Relaxed structures: Fd-3m Ge(110) on Imma SiB3(110)

4 cells of Ge(110) on 2 of SiB3(110), with [1-10] along [1-11]; the film is strained by +4.5% and −1.2% in the plane and −0.7% along its normal. The learned potential PET-MAD placed the film on the substrate, for up to three pairs of terminations. DFT then relaxed up to 6 Å on each side of the interface, with the rest of the substrate held and the rest of the film rigid, and the same atoms of each slab alone.

The strained slab of Fd-3m Ge(110) alone (Ge88H8), relaxed in r2SCAN+rVV10:
96
Lattice="3.0998 7.5344 0 -9.2995 7.5344 0 0 0 34.56" pbc="T T F"
Ge -0.243 3.187 6.598
Ge -5.667 5.07 6.598
Ge 1.307 6.954 6.598
Ge -4.117 8.837 6.598
Ge 0.124 0.869 7.345
Ge 1.674 4.636 7.345
Ge -3.751 6.52 7.346
Ge -2.201 10.287 7.346
Ge -1.433 3.429 8.825
Ge 0.117 7.196 8.825
Ge -5.308 9.08 8.825
Ge -3.758 12.847 8.825
Ge -1.986 5.835 8.859
Ge -7.411 7.718 8.86
Ge -0.436 9.602 8.859
Ge -5.861 11.486 8.86
Ge -0.089 3.019 10.852
Ge -5.514 4.902 10.852
Ge -3.402 6.28 10.867
Ge 1.461 6.786 10.852
Ge -8.827 8.163 10.868
Ge -3.964 8.669 10.852
Ge -1.852 10.047 10.867
Ge -7.277 11.93 10.868
Ge -1.455 3.456 12.858
Ge -2.008 5.843 12.859
Ge 0.095 7.224 12.858
Ge -7.432 7.726 12.859
Ge -5.33 9.107 12.858
Ge -0.458 9.61 12.859
Ge -5.882 11.494 12.859
Ge -3.78 12.874 12.858
Ge -0.07 3.017 14.846
Ge -5.495 4.901 14.846
Ge -3.393 6.282 14.845
Ge 1.48 6.785 14.846
Ge -8.817 8.165 14.845
Ge -3.945 8.668 14.846
Ge -1.843 10.049 14.845
Ge -7.267 11.932 14.845
Ge -1.455 3.456 16.833
Ge -2.008 5.843 16.833
Ge 0.095 7.224 16.833
Ge -7.432 7.726 16.833
Ge -5.33 9.107 16.833
Ge -0.458 9.61 16.833
Ge -5.882 11.494 16.833
Ge -3.78 12.874 16.833
Ge -0.07 3.017 18.82
Ge -5.495 4.901 18.82
Ge -3.393 6.282 18.82
Ge 1.48 6.785 18.82
Ge -8.817 8.165 18.82
Ge -3.945 8.668 18.82
Ge -1.843 10.049 18.82
Ge -7.267 11.932 18.82
Ge -1.455 3.456 20.807
Ge -2.008 5.843 20.808
Ge 0.095 7.224 20.807
Ge -7.432 7.726 20.808
Ge -5.33 9.107 20.807
Ge -0.458 9.61 20.808
Ge -5.882 11.494 20.808
Ge -3.78 12.874 20.807
Ge -0.071 3.018 22.793
Ge -5.496 4.902 22.793
Ge -3.39 6.282 22.793
Ge 1.479 6.785 22.793
Ge -8.814 8.165 22.793
Ge -3.946 8.669 22.793
Ge -1.84 10.049 22.793
Ge -7.264 11.933 22.793
Ge -1.458 3.456 24.779
Ge -2.006 5.843 24.782
Ge 0.092 7.223 24.779
Ge -7.431 7.726 24.782
Ge -5.333 9.107 24.779
Ge -0.456 9.61 24.782
Ge -5.881 11.493 24.782
Ge -3.783 12.874 24.779
Ge -0.043 3.019 26.725
Ge -5.468 4.902 26.725
Ge -3.424 6.284 26.725
Ge 1.506 6.786 26.725
Ge -8.848 8.168 26.725
Ge -3.918 8.67 26.725
Ge -1.874 10.051 26.725
Ge -7.298 11.935 26.725
H -0.845 3.378 27.992
H -6.27 5.262 27.992
H -2.624 5.922 27.992
H 0.704 7.145 27.992
H -8.049 7.806 27.992
H -4.72 9.029 27.992
H -1.075 9.689 27.992
H -6.499 11.573 27.992
